Relaxed structures from a DFT study of O at the coincidence interface of Rh(111) with N-terminated WC-type TaN(0001)

They can include metastable forms and reference structures, such as a clean host or a free molecule. Learned potentials proposed many of the starting structures, and made any amorphous part.

A slab (N52ORh96Ta39), relaxed in r2SCAN with the first 42 atoms held:
188
Lattice="10.7495 0 0 -5.3747 9.3093 0 0 0 33.78" pbc="T T F"
Ta 4.554 0.231 13.391
Ta 7.436 0.96 13.391
Ta -0.397 1.681 13.361
Ta 2.486 2.393 13.37
Ta 5.363 3.092 13.391
Ta 8.27 3.801 13.37
Ta 0.41 4.53 13.402
Ta 3.281 5.257 13.361
Ta 6.184 5.95 13.358
Ta -1.655 6.654 13.361
Ta 1.222 7.397 13.37
Ta 4.126 8.129 13.358
Ta -3.707 8.822 13.358
N 9.144 0.483 14.499
N 1.273 1.152 14.492
N 4.922 4.809 14.499
N -2.947 5.472 14.492
N 2.904 6.967 14.492
N 5.784 7.633 14.461
N -2.088 8.299 14.499
N 4.104 1.91 14.599
N 7.043 2.641 14.599
N -0.821 3.291 14.59
N 2.099 4.084 14.59
N -0.048 6.216 14.59
N 0.832 9.04 14.599
Rh 7.085 0.591 16.331
Rh 4.41 0.719 16.331
Rh 3.083 2.949 16.259
Rh 5.859 2.972 16.331
Rh 8.452 3.007 16.259
Rh 0.443 7.636 16.259
Rh 9.723 0.604 16.385
Rh 1.655 0.696 16.383
Rh 0.285 2.982 16.377
Rh 1.813 5.197 16.377
Rh 4.528 5.25 16.385
Rh -0.869 5.412 16.377
Rh 7.215 5.369 16.383
Rh 3.107 7.526 16.383
Rh 5.784 7.633 16.429
Rh -2.273 7.738 16.385
O 4.123 8.115 3.841
Ta 4.132 8.11 5.565
N 9.071 0.547 6.389
N 2.837 6.854 6.384
N 5.871 7.61 6.373
N 1.215 1.138 6.519
N 4.135 1.903 6.55
N 4.931 4.811 6.52
N -2.072 8.373 6.548
N 0.879 9.067 6.527
N 7.009 2.601 6.553
N -0.809 3.285 6.563
N 2.092 4.042 6.552
N -2.945 5.494 6.557
N 0.035 6.239 6.564
Ta 4.587 0.209 7.516
Ta 7.51 0.961 7.537
Ta -0.465 1.618 7.544
Ta 2.437 2.355 7.512
Ta 5.373 3.142 7.514
Ta 3.261 5.296 7.532
Ta 6.183 6.026 7.534
Ta 1.31 7.375 7.543
Ta -3.748 8.76 7.521
Ta 8.28 3.851 7.564
Ta 0.375 4.521 7.569
Ta -1.627 6.648 7.562
N 9.057 0.608 9.115
N 1.239 1.194 9.092
N 4.135 1.903 9.105
N 7.021 2.646 9.117
N -0.834 3.367 9.137
N 2.04 4.037 9.116
N 4.958 4.765 9.093
N -2.866 5.471 9.129
N -0.024 6.176 9.136
N 2.791 6.823 9.111
N 5.92 7.596 9.102
N -2.037 8.337 9.11
N 0.823 9.065 9.1
Ta 4.13 8.114 10.338
Ta 4.55 0.235 10.491
Ta 7.44 0.963 10.487
Ta -0.421 1.675 10.482
Ta 2.481 2.38 10.486
Ta 5.368 3.098 10.49
Ta 8.263 3.817 10.505
Ta 0.406 4.524 10.515
Ta 3.289 5.243 10.478
Ta 6.207 5.963 10.473
Ta -1.649 6.673 10.5
Ta 1.232 7.385 10.486
Ta -3.709 8.819 10.469
N 5.773 7.639 11.847
N 9.092 0.468 11.868
N 1.257 1.194 11.884
N 4.137 1.908 11.912
N 7.021 2.613 11.918
N -0.824 3.331 11.914
N 2.065 4.057 11.908
N 4.951 4.762 11.891
N -2.904 5.47 11.891
N -0.005 6.194 11.914
N 2.887 6.935 11.86
N -2.062 8.353 11.892
N 0.817 9.069 11.918
Rh 1.728 2.213 18.543
Rh 4.438 2.22 18.526
Rh 7.142 2.201 18.526
Rh -2.258 4.551 18.543
Rh 1.759 6.834 18.543
Rh 0.399 9.178 18.526
Rh -0.959 2.2 18.552
Rh 0.41 4.533 18.564
Rh 3.115 4.515 18.553
Rh 5.816 4.531 18.558
Rh 4.452 6.845 18.572
Rh -3.615 6.878 18.572
Rh -0.927 6.885 18.552
Rh -4.984 9.185 18.572
Rh -2.291 9.216 18.558
Rh 3.079 9.162 18.557
Rh 0.404 1.435 20.742
Rh 3.1 1.431 20.74
Rh 5.784 1.431 20.732
Rh 8.465 1.437 20.733
Rh 4.439 3.75 20.733
Rh -0.938 3.764 20.735
Rh 1.75 3.752 20.735
Rh 7.126 3.756 20.74
Rh -2.272 6.089 20.742
Rh 0.416 6.086 20.735
Rh 3.097 6.08 20.742
Rh -0.926 8.416 20.733
Rh 1.752 8.416 20.739
Rh 5.787 6.08 20.753
Rh -3.618 8.418 20.753
Rh 4.435 8.415 20.753
Rh 1.753 0.661 22.947
Rh 4.44 0.659 22.943
Rh 7.127 0.656 22.943
Rh 9.817 0.658 22.944
Rh 3.098 2.988 22.944
Rh 5.787 2.985 22.943
Rh 8.475 2.982 22.944
Rh 4.44 5.313 22.944
Rh 7.131 5.311 22.946
Rh -2.278 7.638 22.945
Rh 0.407 7.638 22.944
Rh 3.095 7.637 22.946
Rh 5.785 7.639 22.948
Rh 0.411 2.986 22.951
Rh -0.932 5.31 22.951
Rh 1.751 5.311 22.95
Rh -0.936 2.209 25.126
Rh 1.754 2.211 25.126
Rh 4.44 2.211 25.125
Rh 7.126 2.208 25.125
Rh -2.279 4.534 25.126
Rh 0.408 4.537 25.128
Rh 3.096 4.537 25.126
Rh 5.783 4.535 25.124
Rh -3.622 6.863 25.125
Rh -0.937 6.865 25.126
Rh 1.749 6.866 25.126
Rh 4.438 6.864 25.125
Rh -4.966 9.194 25.125
Rh -2.278 9.193 25.124
Rh 0.406 9.193 25.125
Rh 3.094 9.193 25.124
Rh 0.411 1.434 27.278
Rh 3.098 1.435 27.278
Rh 5.786 1.435 27.278
Rh 8.474 1.435 27.277
Rh -0.932 3.763 27.28
Rh 1.754 3.762 27.28
Rh 4.442 3.762 27.277
Rh 7.131 3.763 27.278
Rh -2.276 6.09 27.278
Rh 0.412 6.089 27.28
Rh 3.099 6.089 27.278
Rh 5.786 6.09 27.276
Rh -3.62 8.416 27.277
Rh -0.931 8.416 27.277
Rh 1.756 8.415 27.278
Rh 4.443 8.416 27.276
